Relaxed structures: F-43m GaSb(110) on I-42d CuAlTe2(110)

2 cells of GaSb(110) on 1 of CuAlTe2(110), with [1-1-2] along [1-11]; the film is strained by −1.5% and −2.1% in the plane and +1.3% along its normal. The learned potential PET-MAD placed the film on the substrate, for up to three pairs of terminations. DFT then relaxed up to 6 Å on each side of the interface, with the rest of the substrate held and the rest of the film rigid, and the same atoms of each slab alone.

The strained slab of F-43m GaSb(110) alone (22 Ga and 22 Sb atoms), relaxed in r2SCAN+rVV10:
44
Lattice="7.3394 0 0 -2.4061 6.9338 0 0 0 35.84" pbc="T T F"
Sb 3.557 2.642 6.703
Sb -1.316 6.109 6.703
Ga 3.382 0.156 7.473
Ga 5.849 3.622 7.473
Ga 2.582 3.339 9.083
Ga -2.291 6.806 9.083
Sb 0.094 2.498 9.217
Sb 2.561 5.965 9.217
Sb 3.729 2.521 11.333
Sb -1.144 5.988 11.333
Ga -1.129 3.366 11.385
Ga 1.338 6.833 11.385
Sb 0.079 2.506 13.545
Ga 2.552 3.358 13.545
Sb 2.545 5.973 13.545
Ga -2.32 6.825 13.545
Sb 3.749 2.506 15.733
Ga -1.117 3.358 15.733
Sb -1.124 5.973 15.733
Ga 1.349 6.825 15.733
Sb 0.079 2.506 17.922
Ga 2.552 3.358 17.922
Sb 2.545 5.973 17.922
Ga -2.32 6.825 17.922
Sb 3.749 2.506 20.11
Ga -1.117 3.358 20.11
Sb -1.124 5.973 20.11
Ga 1.349 6.825 20.11
Sb 0.079 2.506 22.298
Ga 2.552 3.358 22.298
Sb 2.545 5.973 22.298
Ga -2.32 6.825 22.298
Sb 3.73 2.522 24.508
Ga -1.13 3.369 24.465
Sb -1.143 5.989 24.508
Ga 1.337 6.835 24.465
Sb 0.086 2.501 26.63
Sb 2.552 5.968 26.63
Ga 2.576 3.342 26.772
Ga -2.297 6.809 26.772
Ga 3.368 0.158 28.36
Ga 5.835 3.625 28.36
Sb 3.556 2.637 29.151
Sb -1.317 6.104 29.151
